Relaxed structures from a DFT study of one CO2 molecule in amorphous SiO2 with one OH group to six Si (modelled as Si36O75H6)

They can include metastable forms, forms that only their symmetry keeps from distorting, and reference structures, such as a clean host or a free molecule. Many lattices were held, and may come from another functional. Learned potentials proposed many of the starting structures, and made any amorphous part.

A cell of the film with one added CO2 (1 C, 6 H, 77 O and 36 Si atoms), relaxed in r2SCAN+rVV10:
120
Lattice="11.6697 0.0801 -0.1627 0.0801 11.7104 -0.3259 -0.1618 -0.3244 12.2447" pbc="T T T"
O 9.509 11.721 -0.433
H 11.411 4.297 -0.272
O 7.941 6.888 -0.131
O 2.036 2.747 -0.017
O 1.678 8.549 0.128
Si 1.719 1.192 0.228
Si 1.954 4.339 0.203
O 0.138 0.978 0.307
Si 5.371 2.607 0.509
O 9.645 2.571 0.453
Si 10.309 1.088 0.729
O 6.976 2.689 0.68
O 4.881 1.086 0.789
Si 8.264 7.035 1.432
O 2.413 0.65 1.58
O 4.665 3.562 1.596
O 9.694 6.305 1.737
Si 1.334 8.604 1.719
O 2.238 4.665 1.758
O 4.387 10.624 1.883
Si 3.977 0.462 1.988
O 8.434 8.553 2.01
O 0.362 9.878 1.957
O 0.582 7.205 2.096
O 7.013 6.345 2.231
O 10.347 0.83 2.323
Si 3.673 4.483 2.481
O 4.38 5.905 2.638
O 5.301 8.33 2.639
O 2.682 8.749 2.614
Si 10.936 6.759 2.704
H 0.442 10.429 2.748
Si 4.133 9.404 2.909
Si 5.66 6.799 3
O 4.223 1.238 3.366
Si 9.025 8.8 3.513
O 11.293 5.466 3.594
O 10.417 7.978 3.647
Si 10.737 1.307 3.816
O 11.061 2.889 3.819
O 3.385 3.739 3.877
O 9.245 10.344 3.865
O 0.419 0.416 4.453
Si 3.815 2.311 4.487
Si 10.748 4.296 4.545
O 4.239 9.919 4.452
O 5.88 6.651 4.597
O 8.005 8.184 4.588
O 7.046 0.036 4.859
O 9.541 1.042 4.874
O 9.154 4.412 4.903
Si 8.669 11.47 4.883
O 2.578 1.743 5.348
O 5.145 2.525 5.357
H 6.352 0.179 5.516
Si 7.017 7.348 5.517
Si 1.451 0.645 5.702
O 2.244 10.948 5.763
Si 3.777 10.407 5.922
O 11.527 4.398 5.963
Si 8.349 4.69 6.293
O 7.769 6.181 6.317
O 8.835 11.026 6.44
O 7.176 3.623 6.562
O 6.37 8.379 6.551
Si 5.606 3.28 6.697
O 4.608 -0.043 6.794
O 0.613 1.234 6.937
O 4.716 4.624 6.859
O 3.969 9.229 7.025
O 9.405 4.623 7.531
Si 11.031 4.597 7.493
O 2.495 5.865 7.742
Si 5.237 8.429 7.69
O 1.026 8.164 7.809
O 11.028 10.347 7.75
Si 9.704 11.285 7.775
O 5.363 2.23 7.912
Si 4.057 5.531 8.024
O 10.047 1.146 8.104
Si 11.537 1.752 8.132
O 4.796 6.951 8.141
Si 4.663 0.808 8.204
O -0.053 5.848 8.307
O 11.526 3.335 8.355
O 9.338 7.901 8.446
Si 1.309 6.697 8.459
Si 0.591 9.5 8.621
O 1.876 10.491 8.655
O 3.164 1.003 8.806
O 5.923 9.154 8.951
H 8.171 5.564 9.063
O 8.883 11.006 9.132
O 5.489 0.02 9.323
O 4.206 4.621 9.344
C 9.014 8.243 9.52
Si 2.015 0.23 9.637
O 0.652 1.084 9.573
O 7.392 5.853 9.561
Si 5.687 10.408 9.942
O 1.638 6.939 10.036
O 0.216 9.118 10.162
O 8.7 8.604 10.58
O 7.953 1.439 10.737
O 4.375 10.018 10.776
Si 8.237 -0.169 10.88
Si 4.388 4.359 10.909
O 6.964 10.728 10.881
Si 0.683 7.819 11.041
Si 7.223 5.429 11.111
H 3.762 10.676 11.133
O 2.272 0.077 11.237
O 4.761 2.801 11.268
O 11.009 7.085 11.256
O 8.073 4.053 11.354
O 5.639 5.243 11.444
O 2.971 4.729 11.605
H 11.186 6.178 11.573
Si 8.076 2.549 11.918
O 0.306 4.524 12.014

A cell of the film with one added CO2 (1 C, 6 H, 77 O and 36 Si atoms), relaxed in r2SCAN+rVV10:
120
Lattice="11.6697 0.0801 -0.1627 0.0801 11.7104 -0.3259 -0.1618 -0.3244 12.2447" pbc="T T T"
O 9.511 11.682 -0.404
O 7.942 6.946 -0.274
O 1.929 2.814 -0.05
Si 1.697 1.248 0.203
Si 1.921 4.404 0.195
O 1.697 8.507 0.238
O 0.127 0.954 0.252
O 9.63 2.534 0.489
Si 5.359 2.58 0.535
Si 10.321 1.059 0.733
O 6.96 2.689 0.714
O 4.883 1.055 0.825
Si 8.252 7.08 1.299
O 2.38 0.743 1.577
O 4.62 3.525 1.605
O 9.674 6.319 1.579
O 2.207 4.684 1.759
Si 1.318 8.591 1.817
O 8.433 8.587 1.909
O 4.273 10.627 1.896
Si 3.925 0.479 2.01
O 7.007 6.39 2.108
O 0.354 9.864 2.072
O 0.524 7.215 2.169
O 10.41 0.796 2.323
Si 3.648 4.493 2.462
O 4.38 5.908 2.541
O 5.279 8.337 2.588
Si 10.847 6.699 2.653
O 2.655 8.724 2.735
H 0.516 10.483 2.8
Si 5.656 6.8 2.911
Si 4.118 9.397 2.931
O 4.177 1.24 3.395
Si 8.946 8.805 3.446
O 11.196 5.36 3.457
O 10.219 7.815 3.658
Si 10.827 1.248 3.815
O 11.168 2.823 3.846
O 9.292 10.32 3.828
O 3.379 3.779 3.876
O 0.527 0.369 4.416
Si 3.802 2.351 4.494
Si 10.753 4.233 4.499
O 5.889 6.589 4.504
O 7.804 8.35 4.48
O 4.323 9.905 4.465
O 9.155 4.255 4.849
O 7.142 0.054 4.923
O 9.653 0.981 4.894
Si 8.763 11.425 4.902
O 1.252 7.302 5.22
O 5.142 2.556 5.347
C 0.716 8.336 5.326
O 2.576 1.816 5.389
Si 6.993 7.343 5.419
O 0.183 9.372 5.406
H 6.446 0.096 5.593
Si 1.504 0.652 5.699
O 2.372 11.009 5.778
O 11.517 4.486 5.909
Si 3.877 10.422 5.929
O 7.946 6.241 6.088
Si 8.363 4.697 6.2
O 7.116 3.751 6.524
O 8.95 10.964 6.455
O 6.325 8.223 6.564
Si 5.58 3.317 6.689
O 4.75 -0.063 6.795
O 0.592 1.192 6.902
O 4.621 4.613 6.875
O 3.988 9.229 7.024
Si 11.006 4.621 7.44
O 9.381 4.619 7.468
Si 5.206 8.367 7.703
Si 9.751 11.249 7.83
O 5.443 2.24 7.897
O 2.404 5.785 7.896
O 11.059 10.302 7.883
O 1.07 8.16 7.972
Si 11.571 1.755 8.11
Si 3.986 5.488 8.078
O 11.513 5.966 8.139
Si 4.789 0.799 8.202
O 10.098 1.11 8.174
O 4.686 6.929 8.194
O 11.522 3.348 8.269
Si 1.234 6.658 8.585
Si 0.659 9.527 8.747
O 1.925 10.53 8.674
O 3.291 0.977 8.805
O 5.916 9.104 8.939
H 8.175 5.492 9.012
O 8.887 10.977 9.16
O 5.643 0.007 9.301
O 4.214 4.551 9.364
O 0.769 1.17 9.529
O 7.353 5.706 9.478
Si 2.102 0.273 9.635
Si 5.742 10.378 9.911
O 1.471 6.851 10.179
O 0.345 9.206 10.305
O 4.381 10.081 10.704
O 7.924 1.399 10.79
Si 8.245 -0.205 10.906
Si 4.394 4.325 10.933
O 7.013 10.614 10.889
Si 7.228 5.398 11.057
O 2.32 0.156 11.242
Si 0.638 7.858 11.17
H 3.881 10.771 11.162
O 4.747 2.763 11.293
O 8.086 4.04 11.394
O 5.656 5.208 11.441
O 10.864 7.329 11.408
O 2.994 4.741 11.631
H 10.911 6.424 11.758
H 11.24 4.125 11.892
Si 8.066 2.529 11.956
O 0.307 4.672 12.005

A cell of the film with one added CO2 (1 C, 6 H, 77 O and 36 Si atoms), relaxed in r2SCAN+rVV10:
120
Lattice="11.6697 0.0801 -0.1627 0.0801 11.7104 -0.3259 -0.1618 -0.3244 12.2447" pbc="T T T"
O 9.525 11.647 -0.345
Si 2.083 4.316 -0.054
O 8.107 6.853 -0.104
O 2.045 2.697 -0.026
O 1.555 8.643 0.24
Si 1.722 1.137 0.275
Si 5.452 2.548 0.382
O 9.661 2.498 0.425
O 0.149 0.938 0.486
O 7.042 2.616 0.618
O 4.919 1.034 0.669
Si 10.291 1.045 0.824
O 4.725 3.556 1.4
O 2.394 4.792 1.474
Si 8.355 7.038 1.469
O 2.496 0.578 1.575
O 11.413 4.125 1.558
Si 1.337 8.616 1.845
O 4.508 10.602 1.848
Si 4.063 0.433 1.932
O 9.765 6.327 1.87
O 8.481 8.563 2.04
O 7.083 6.359 2.221
O 0.389 9.887 2.182
C 0.479 3.344 2.291
Si 3.774 4.52 2.281
O 0.643 7.194 2.273
O 10.224 0.917 2.438
O 4.484 5.928 2.502
O 2.768 8.725 2.596
O 1.206 2.596 2.813
O 5.383 8.35 2.773
Si 10.972 6.791 2.868
Si 4.189 9.423 2.911
Si 5.734 6.789 2.999
H 0.333 10.271 3.067
O 4.374 1.286 3.247
Si 9.021 8.806 3.562
O 3.491 3.783 3.681
O 10.448 8.061 3.736
O 11.257 5.551 3.867
O 9.168 10.352 3.92
Si 10.5 1.384 3.966
O 10.647 2.995 4.047
Si 3.876 2.355 4.336
O 4.157 10.034 4.412
O 0.213 0.586 4.63
O 5.948 6.527 4.587
O 8.025 8.12 4.621
O 6.966 11.55 4.685
Si 10.548 4.426 4.775
O 9.289 1.035 4.976
Si 8.529 11.395 4.99
O 2.596 1.784 5.129
O 8.984 4.732 5.102
O 5.162 2.557 5.279
Si 6.939 7.395 5.535
H 6.185 -0.022 5.664
Si 1.428 0.827 5.685
O 2.151 11.088 5.73
Si 3.665 10.504 5.87
O 11.343 4.404 6.184
O 6.147 8.526 6.342
Si 8.18 4.888 6.508
O 8.795 10.909 6.523
O 7.601 6.385 6.601
O 4.553 0.003 6.741
Si 5.483 3.315 6.655
O 7.021 3.794 6.665
O 4.455 4.569 6.735
O 0.838 1.562 6.989
O 3.789 9.313 6.962
Si 5.062 8.471 7.536
O 11.07 10.128 7.634
Si 10.864 4.6 7.718
O 9.242 4.74 7.735
Si 9.817 11.15 7.75
O 10.224 0.98 7.949
O 5.269 2.257 7.863
O 4.623 6.966 7.86
O 1.101 8.017 7.946
Si 4.013 5.492 7.984
O 2.405 5.643 8.075
Si 4.719 0.783 8.181
Si -0.062 1.69 8.318
O 11.504 5.902 8.384
O 11.298 3.296 8.546
Si 0.616 9.4 8.645
Si 1.254 6.582 8.702
O 1.858 10.435 8.658
O 5.769 9.08 8.843
O 3.298 0.85 8.955
O 5.769 -0.014 9.099
H 8.262 5.76 9.105
O 4.613 4.678 9.236
O 9.168 10.934 9.203
O 0.747 1.083 9.563
O 7.451 5.921 9.609
Si 2.055 0.137 9.695
Si 5.815 10.399 9.767
O 0.175 9.121 10.191
O 1.537 6.91 10.263
Si 8.453 11.458 10.547
O 4.473 10.293 10.643
O 8.033 1.343 10.697
O 7.123 10.553 10.71
Si 4.618 4.291 10.783
O 4.95 2.713 11.104
Si 7.352 5.413 11.129
Si 0.568 7.873 11.168
O 2.183 -0.025 11.291
O 8.17 3.999 11.296
O 3.129 4.582 11.313
H 4.322 10.983 11.302
O 10.857 7.213 11.418
H 11.438 4.045 11.526
O 5.781 5.17 11.499
O 0.526 4.557 11.583
H 10.991 6.299 11.712
Si 8.139 2.487 11.854

A cell of the film with one added CO2 (1 C, 6 H, 77 O and 36 Si atoms), relaxed in r2SCAN+rVV10:
120
Lattice="11.6697 0.0801 -0.1627 0.0801 11.7104 -0.3259 -0.1618 -0.3244 12.2447" pbc="T T T"
O 9.513 11.762 -0.385
O 7.92 6.966 -0.191
O 2.091 2.657 -0.01
Si 2.039 4.264 0.079
O 1.582 8.516 0.173
Si 1.729 1.123 0.339
Si 5.47 2.513 0.286
O 9.717 2.618 0.398
O 0.157 0.937 0.527
O 7.062 2.546 0.53
O 4.921 1.003 0.596
Si 10.294 1.127 0.816
O 4.812 3.564 1.297
Si 8.284 7.119 1.362
O 2.543 0.619 1.646
O 2.474 4.75 1.567
O 9.759 6.476 1.612
Si 1.385 8.523 1.78
O 4.507 10.525 1.763
Si 4.124 0.378 1.891
O 8.342 8.623 1.999
O 0.492 9.837 2.11
O 7.126 6.345 2.204
Si 3.908 4.476 2.258
O 0.65 7.133 2.259
O 10.155 0.926 2.414
O 4.556 5.901 2.517
O 2.827 8.602 2.511
O 0.976 2.758 2.581
Si 10.88 6.864 2.733
O 5.429 8.332 2.821
Si 4.198 9.375 2.868
Si 5.794 6.769 3.016
H 0.09 9.932 2.982
O 4.605 1.168 3.2
C 1.185 3.498 3.463
O 10.419 8.202 3.533
Si 8.939 8.858 3.5
O 3.752 3.641 3.614
O 10.877 5.632 3.755
Si 10.413 1.452 3.924
O 10.459 3.067 3.923
O 9.073 10.398 3.875
Si 4.045 2.21 4.285
O 4.094 10.038 4.347
O 1.378 4.213 4.36
O 0.15 0.753 4.648
O 6.025 6.482 4.595
O 8.076 8.097 4.627
Si 10.319 4.466 4.7
O 6.903 11.523 4.732
O 9.207 1.078 4.933
O 2.662 1.652 4.907
Si 8.48 11.431 4.977
O 8.767 4.688 5.117
O 5.229 2.432 5.34
Si 6.972 7.393 5.547
Si 1.452 0.841 5.611
H 6.14 0.025 5.708
O 2.074 11.056 5.658
Si 3.597 10.487 5.814
O 11.165 4.441 6.079
O 6.125 8.527 6.296
O 8.822 10.951 6.496
Si 8.089 4.887 6.58
O 4.436 0.013 6.714
Si 5.419 3.277 6.694
O 4.36 4.503 6.69
O 7.603 6.423 6.669
O 6.918 3.828 6.801
O 3.755 9.293 6.9
O 1.069 1.646 6.96
Si 5.024 8.445 7.48
Si 10.803 4.601 7.643
O 11.086 10.102 7.587
O 10.4 0.986 7.747
Si 9.903 11.203 7.669
O 9.186 4.685 7.762
O 4.574 6.931 7.769
O 5.178 2.241 7.905
Si 3.927 5.468 7.913
O 2.321 5.627 7.95
O 1.115 8.022 7.901
Si 4.674 0.743 8.17
Si 0.076 1.73 8.235
O 11.421 5.94 8.262
O 11.374 3.329 8.441
Si 1.193 6.563 8.61
Si 0.617 9.384 8.624
O 1.846 10.428 8.681
O 5.726 9.035 8.805
O 5.809 -0.071 8.962
O 3.329 0.786 9.052
H 8.156 5.935 9.119
O 4.456 4.683 9.213
O 9.298 11.088 9.15
O 0.787 1.114 9.538
O 7.293 5.904 9.553
Si 5.864 10.385 9.681
Si 2.047 0.113 9.752
O 1.469 6.807 10.189
O 0.167 9.06 10.158
O 8.101 1.449 10.619
O 4.556 10.353 10.616
O 7.208 10.593 10.566
Si 8.426 -0.153 10.793
Si 4.487 4.275 10.756
O 4.908 2.703 11.032
Si 7.214 5.453 11.094
Si 0.544 7.792 11.116
O 2.13 -0.077 11.347
O 8.103 4.09 11.332
O 3 4.54 11.329
H 4.49 11.055 11.28
O 10.817 7.173 11.372
O 5.652 5.17 11.458
H 10.916 6.284 11.749
Si 8.169 2.555 11.817
H 11.334 3.905 11.918
O 0.378 4.475 11.989

A cell of the film (6 H, 75 O and 36 Si atoms), relaxed in r2SCAN+rVV10:
117
Lattice="11.6697 0.0801 -0.1627 0.0801 11.7104 -0.3259 -0.1618 -0.3244 12.2447" pbc="T T T"
O 9.512 11.691 -0.381
O 7.959 6.918 -0.193
O 1.957 2.8 -0.013
Si 1.93 4.395 0.197
O 1.634 8.55 0.169
Si 1.675 1.244 0.267
O 0.102 1.005 0.359
Si 5.335 2.572 0.478
O 9.595 2.554 0.495
O 4.825 1.043 0.737
O 6.935 2.63 0.659
Si 10.278 1.084 0.779
Si 8.275 7.07 1.377
O 2.373 0.757 1.648
O 4.625 3.525 1.558
O 9.691 6.315 1.69
O 2.24 4.714 1.75
Si 1.304 8.603 1.759
O 4.298 10.611 1.842
Si 3.935 0.464 1.983
O 8.461 8.584 1.97
O 0.347 9.882 2.024
O 0.552 7.207 2.133
O 7.025 6.388 2.179
O 10.299 0.82 2.368
Si 3.674 4.479 2.454
O 4.418 5.881 2.604
O 5.283 8.334 2.63
O 2.661 8.715 2.645
Si 10.902 6.738 2.707
H 0.436 10.435 2.813
Si 4.104 9.398 2.897
Si 5.673 6.803 2.971
O 4.31 1.23 3.333
Si 9.013 8.819 3.493
O 11.26 5.428 3.565
O 10.35 7.92 3.678
O 3.4 3.721 3.844
Si 10.719 1.289 3.852
O 11.072 2.864 3.856
O 9.301 10.347 3.876
Si 3.845 2.292 4.444
O 4.227 9.944 4.424
O 0.395 0.378 4.463
Si 10.731 4.279 4.548
O 7.919 8.285 4.539
O 5.908 6.624 4.566
O 7.067 -0.046 4.908
O 9.532 1.042 4.924
O 9.133 4.383 4.887
Si 8.699 11.44 4.924
O 2.594 1.7 5.26
O 5.159 2.505 5.333
Si 7.014 7.374 5.484
H 6.364 0.106 5.554
Si 1.456 0.642 5.677
O 2.23 10.946 5.769
Si 3.766 10.415 5.899
O 11.502 4.43 5.966
Si 8.335 4.721 6.268
O 7.868 6.258 6.261
O 7.101 3.736 6.532
O 6.334 8.351 6.546
O 8.9 11.001 6.479
Si 5.567 3.282 6.675
O 4.607 -0.043 6.755
O 4.57 4.55 6.831
O 0.665 1.306 6.901
O 3.939 9.223 6.984
O 9.366 4.589 7.518
Si 10.99 4.601 7.495
Si 5.168 8.377 7.652
O 11.115 10.308 7.717
Si 9.804 11.258 7.794
O 5.409 2.216 7.886
O 2.385 5.754 7.86
O 1.088 8.137 7.882
Si 3.971 5.467 8.019
O 4.688 6.898 8.037
O 10.153 1.115 8.132
O 11.494 5.972 8.145
Si 4.785 0.76 8.182
Si -0.046 1.692 8.291
O 11.532 3.358 8.356
Si 1.23 6.656 8.54
Si 0.66 9.498 8.657
O 1.943 10.482 8.702
O 3.363 0.899 8.946
O 5.8 9.034 8.971
O 5.79 -0.066 9.123
H 8.165 5.654 9.067
O 9.039 10.963 9.176
O 4.243 4.598 9.342
O 0.813 1.135 9.524
O 7.327 5.789 9.532
Si 2.122 0.204 9.711
Si 5.8 10.386 9.837
O 1.484 6.872 10.13
O 0.237 9.159 10.191
O 7.968 1.388 10.747
O 4.436 10.321 10.68
O 7.082 10.586 10.803
Si 8.312 -0.212 10.88
Si 4.389 4.346 10.909
Si 7.213 5.418 11.098
Si 0.594 7.853 11.101
O 4.744 2.777 11.241
O 2.228 0.099 11.32
H 4.295 11.006 11.347
O 8.047 4.032 11.375
O 10.855 7.254 11.354
O 5.637 5.225 11.466
O 2.975 4.733 11.593
H 10.964 6.359 11.718
Si 8.051 2.517 11.921
H 11.248 4.073 11.89
O 0.301 4.636 12.02

A cell of the film with one added CO2 (1 C, 6 H, 77 O and 36 Si atoms), relaxed in r2SCAN+rVV10:
120
Lattice="12.0737 -0.1073 0.0112 -0.1102 12.2191 0.2477 0.0128 0.2441 11.6212" pbc="T T T"
O 5.657 4.126 0.216
O 10.546 4.126 0.246
Si 4.084 4.445 0.197
Si 12.007 3.465 0.331
O 5.152 8.591 0.607
O 11.85 1.913 0.705
O 7.681 2.509 0.674
Si 11.226 7.552 0.683
O 2.631 9.292 0.781
Si 7.302 0.951 0.893
Si 7.129 4.012 0.862
O 7.746 8.355 0.937
O 5.692 0.768 0.955
O 10.349 8.784 1.252
O 0.817 4.325 1.477
O 10.351 -0.055 1.618
Si 4.035 9.221 1.575
O 3.466 4.226 1.675
O 3.223 0.65 1.84
H 0.077 5.939 1.863
Si 4.713 0.046 2.023
Si 11.44 1.057 2.015
O 11.775 6.725 1.975
Si 8.895 8.748 1.964
O 4.557 10.678 2.043
O 7.925 0.502 2.346
O 7.084 4.464 2.406
O 0.672 0.383 2.515
Si 2.083 4.054 2.494
O 8.533 10.211 2.52
Si 9.044 11.694 2.842
O 3.803 8.293 2.875
Si 2.1 0.967 2.956
O 1.979 2.576 3.117
H 0.743 7.812 3.09
O 10.851 2.055 3.153
O 8.912 7.655 3.156
O 5.261 0.4 3.497
O 1.961 5.145 3.651
O 1.214 8.456 3.653
Si 7.295 3.953 3.925
O 8.811 3.435 4.081
Si 2.748 8.33 4.117
O 6.264 2.751 4.193
O 2.471 0.273 4.351
Si 10.251 2.816 4.44
O 9.617 11.693 4.364
Si 5.679 1.364 4.722
Si 9.486 7.661 4.668
O 11.247 4.028 4.838
O 10.685 6.6 4.806
O 7.001 5.154 4.946
O 3.028 7.03 5.048
O 10.034 9.146 4.994
O 3.059 9.643 5.006
Si 2.27 5.616 5.185
Si 9.548 10.577 5.537
O 6.784 0.606 5.643
O 4.346 1.629 5.605
O 10.105 1.836 5.722
Si 11.355 5.417 5.671
O 8.296 7.314 5.696
O 5.485 10.478 5.682
Si 3.057 0.666 5.801
O 0.84 5.803 5.933
O 3.222 4.577 5.955
O 8.023 10.529 6.047
Si 7.255 6.172 6.171
Si 3.988 10.126 6.215
Si 6.661 11.299 6.42
O 1.889 1.48 6.546
O 5.857 6.854 6.589
H 2.906 4.031 6.686
O 10.467 10.913 6.839
O 3.403 11.525 6.812
O 10.579 5.319 7.086
H 0.322 10.45 7.109
Si 10.159 1.928 7.339
O 4.191 8.942 7.296
O 7.932 5.386 7.426
Si 5.315 7.855 7.741
O 11.714 2.11 7.768
O 1.038 10.509 7.759
Si 1.2 1.858 7.948
O 9.291 3.175 7.872
O 9.518 0.592 7.995
Si 9.333 4.789 7.971
O 6.493 11.245 8.053
O 6.651 8.654 8.226
Si 9.926 11.278 8.353
O 2.007 3.164 8.476
O 4.491 1.349 8.754
O 8.776 10.253 8.831
O 1.35 0.599 8.944
O 4.582 6.959 8.857
Si 7.171 10.022 8.904
Si 0.709 11.276 9.148
O 2.325 5.671 9.276
C 4.45 0.384 9.413
O 11.168 11.17 9.366
O 9.569 5.213 9.503
Si 2.089 4.142 9.754
Si 3.355 6.794 9.875
O 2.633 8.207 10.102
O 4.3 11.643 10.325
O 1.454 10.557 10.358
O 0.67 4.001 10.521
O 6.776 9.978 10.485
O 6.646 7.338 10.603
O 3.303 3.726 10.761
H 7.095 6.565 10.983
Si 9.635 5.443 11.086
Si 1.794 9.174 11.087
O 7.93 0.329 11.299
O 3.845 6.212 11.319
H 7.391 11.717 11.285
O 10.25 6.902 11.373
O 0.406 8.426 11.428
Si 6.575 8.678 11.483
O 8.125 5.284 11.682

A cell of the film with one added CO2 (1 C, 6 H, 77 O and 36 Si atoms), relaxed in r2SCAN+rVV10:
120
Lattice="12.0737 -0.1073 0.0112 -0.1102 12.2191 0.2477 0.0128 0.2441 11.6212" pbc="T T T"
O 5.673 4.134 0.249
O 10.567 4.141 0.211
Si 4.103 4.443 0.208
Si 12.014 3.457 0.32
O 5.144 8.577 0.616
O 11.831 1.914 0.712
O 7.696 2.505 0.69
Si 11.219 7.574 0.66
O 2.624 9.274 0.772
O 5.698 0.759 0.945
Si 7.312 0.949 0.904
Si 7.153 4.011 0.87
O 7.745 8.394 0.912
O 10.344 8.797 1.25
O 0.818 4.327 1.464
Si 4.023 9.213 1.576
O 3.464 4.227 1.676
O 3.219 0.662 1.825
H 0.081 5.95 1.824
O 11.793 6.743 1.938
O 10.234 12.157 1.879
Si 4.704 0.048 2.009
Si 11.431 1.054 2.021
Si 8.888 8.759 1.958
O 4.538 10.68 2.022
O 7.919 0.502 2.365
O 7.126 4.465 2.415
O 0.67 0.386 2.512
Si 2.077 4.058 2.489
O 8.524 10.212 2.537
Si 2.098 0.973 2.946
O 3.793 8.293 2.88
Si 9.039 11.693 2.86
O 1.972 2.581 3.111
O 8.898 7.653 3.138
H 0.738 7.809 3.074
O 10.838 2.046 3.162
O 5.243 0.398 3.487
O 1.95 5.149 3.644
O 1.202 8.446 3.651
Si 7.293 3.941 3.934
O 8.797 3.405 4.128
Si 2.734 8.325 4.119
O 6.242 2.749 4.175
O 2.48 0.282 4.339
O 9.613 11.686 4.381
Si 10.247 2.797 4.459
Si 5.674 1.356 4.711
Si 9.475 7.651 4.651
O 11.239 4.016 4.842
O 10.673 6.586 4.776
O 6.98 5.141 4.95
O 3.018 7.025 5.05
O 10.025 9.134 4.989
O 3.042 9.639 5.006
Si 2.254 5.615 5.181
Si 9.536 10.56 5.545
O 6.793 0.596 5.614
O 4.358 1.612 5.628
O 10.125 1.81 5.739
Si 11.34 5.413 5.66
O 8.289 7.299 5.68
O 5.469 10.475 5.674
Si 3.053 0.658 5.797
O 3.194 4.562 5.949
O 0.823 5.806 5.926
O 8.006 10.505 6.04
Si 7.243 6.167 6.166
Si 3.973 10.122 6.213
Si 6.651 11.291 6.403
O 1.886 1.476 6.538
O 5.851 6.862 6.583
H 2.873 4.043 6.698
O 3.387 11.518 6.804
O 10.444 10.889 6.854
O 10.555 5.329 7.07
H 0.313 10.422 7.097
O 4.177 8.937 7.293
Si 10.186 1.939 7.355
O 7.914 5.383 7.424
Si 5.31 7.86 7.736
O 1.04 10.495 7.732
O 11.738 2.2 7.757
Si 1.203 1.861 7.942
O 9.286 3.174 7.863
O 9.597 0.596 8.044
Si 9.318 4.788 7.962
O 6.486 11.266 8.035
O 6.639 8.672 8.218
Si 9.936 11.259 8.379
O 2.075 3.123 8.485
O 1.27 0.594 8.924
O 4.586 6.957 8.855
Si 7.144 10.045 8.899
O 8.749 10.275 8.858
Si 0.716 11.252 9.129
O 4.37 0.849 9.338
O 2.346 5.639 9.274
C 5.255 1.611 9.395
O 6.139 2.374 9.447
O 11.178 11.07 9.379
O 9.563 5.223 9.489
Si 2.125 4.11 9.759
Si 3.362 6.776 9.872
O 2.621 8.177 10.099
O 1.525 10.561 10.319
O 0.707 3.956 10.519
O 6.708 10.002 10.474
O 6.652 7.354 10.592
O 3.351 3.71 10.76
H 7.093 6.579 10.978
Si 9.639 5.454 11.07
Si 1.796 9.172 11.066
O 7.952 0.315 11.325
O 3.857 6.204 11.317
H 7.404 11.712 11.299
O 10.243 6.918 11.358
O 0.38 8.473 11.392
Si 6.561 8.692 11.474
O 8.137 5.285 11.68

A cell of the film with one added CO2 (1 C, 6 H, 77 O and 36 Si atoms), relaxed in r2SCAN+rVV10:
120
Lattice="12.0737 -0.1073 0.0112 -0.1102 12.2191 0.2477 0.0128 0.2441 11.6212" pbc="T T T"
O 10.528 4.126 0.219
Si 4.073 4.459 0.233
Si 11.986 3.458 0.305
O 5.643 4.131 0.262
O 5.122 8.598 0.622
O 11.815 1.912 0.691
O 7.672 2.503 0.698
Si 11.193 7.565 0.656
O 2.588 9.229 0.787
O 5.724 0.703 0.947
Si 7.328 0.937 0.91
Si 7.128 4.007 0.876
O 7.719 8.398 0.928
O 10.321 8.791 1.243
O 0.792 4.327 1.445
Si 3.99 9.203 1.589
O 3.443 4.278 1.707
O 3.251 0.728 1.828
H 0.058 5.951 1.83
O 11.771 6.744 1.938
O 10.261 12.137 1.893
Si 4.706 0.044 2.015
Si 11.444 1.055 2.012
Si 8.872 8.758 1.963
O 4.465 10.68 2.042
O 7.952 0.514 2.372
O 7.118 4.467 2.42
O 0.701 0.408 2.489
Si 2.04 4.087 2.487
O 8.522 10.212 2.547
Si 2.116 1.011 2.942
O 3.78 8.278 2.893
Si 9.056 11.688 2.868
O 1.957 2.614 3.121
O 8.884 7.65 3.143
H 0.729 7.808 3.085
O 10.85 2.047 3.155
O 5.264 0.379 3.49
O 1.856 5.203 3.612
O 1.19 8.441 3.668
Si 7.302 3.932 3.933
O 8.813 3.416 4.123
Si 2.723 8.32 4.136
O 6.266 2.729 4.176
O 2.504 0.304 4.325
O 9.624 11.67 4.391
Si 10.26 2.793 4.457
Si 5.695 1.337 4.712
Si 9.474 7.635 4.651
O 10.669 6.567 4.764
O 11.25 4.005 4.863
O 6.969 5.121 4.96
O 10.029 9.113 4.995
O 3.035 9.638 5.015
Si 2.227 5.612 5.146
O 3.005 7.023 5.073
Si 9.54 10.541 5.55
O 6.818 0.582 5.616
O 4.387 1.601 5.636
O 10.131 1.796 5.728
O 3.122 4.421 5.733
Si 11.344 5.411 5.666
O 8.293 7.275 5.687
O 5.467 10.478 5.664
Si 3.063 0.671 5.792
O 0.823 5.819 5.94
O 8.007 10.479 6.038
Si 7.24 6.151 6.17
Si 3.974 10.129 6.212
Si 6.658 11.276 6.401
O 1.887 1.47 6.529
H 3.577 4.411 6.582
O 5.846 6.846 6.59
O 3.382 11.523 6.801
O 10.445 10.868 6.86
O 10.546 5.347 7.072
H 0.332 10.362 7.103
Si 10.195 1.921 7.344
O 4.192 8.945 7.293
O 7.897 5.351 7.432
Si 5.314 7.861 7.739
O 11.742 2.165 7.765
O 9.302 3.168 7.841
O 1.044 10.424 7.756
Si 1.215 1.846 7.937
O 9.585 0.585 8.03
O 5.014 4.004 7.984
Si 9.322 4.779 7.96
O 6.483 11.241 8.029
O 6.655 8.65 8.221
Si 9.935 11.252 8.379
O 2.071 3.074 8.541
C 5.819 3.461 8.637
O 1.305 0.556 8.895
O 4.579 6.966 8.856
Si 7.146 10.031 8.901
O 8.751 10.268 8.867
Si 0.72 11.225 9.127
O 6.617 2.921 9.294
O 2.357 5.623 9.259
O 11.181 11.077 9.377
O 9.545 5.208 9.49
Si 2.106 4.103 9.767
Si 3.35 6.771 9.867
O 2.596 8.165 10.092
O 1.513 10.549 10.338
O 0.668 3.996 10.505
O 6.697 9.992 10.47
O 6.624 7.347 10.617
O 3.308 3.719 10.806
H 7.082 6.585 11.01
Si 9.611 5.442 11.072
Si 1.771 9.149 11.07
O 8 0.314 11.34
O 3.849 6.213 11.316
H 7.413 11.753 11.261
O 10.21 6.906 11.362
O 0.349 8.454 11.376
Si 6.539 8.696 11.484
O 8.102 5.278 11.671
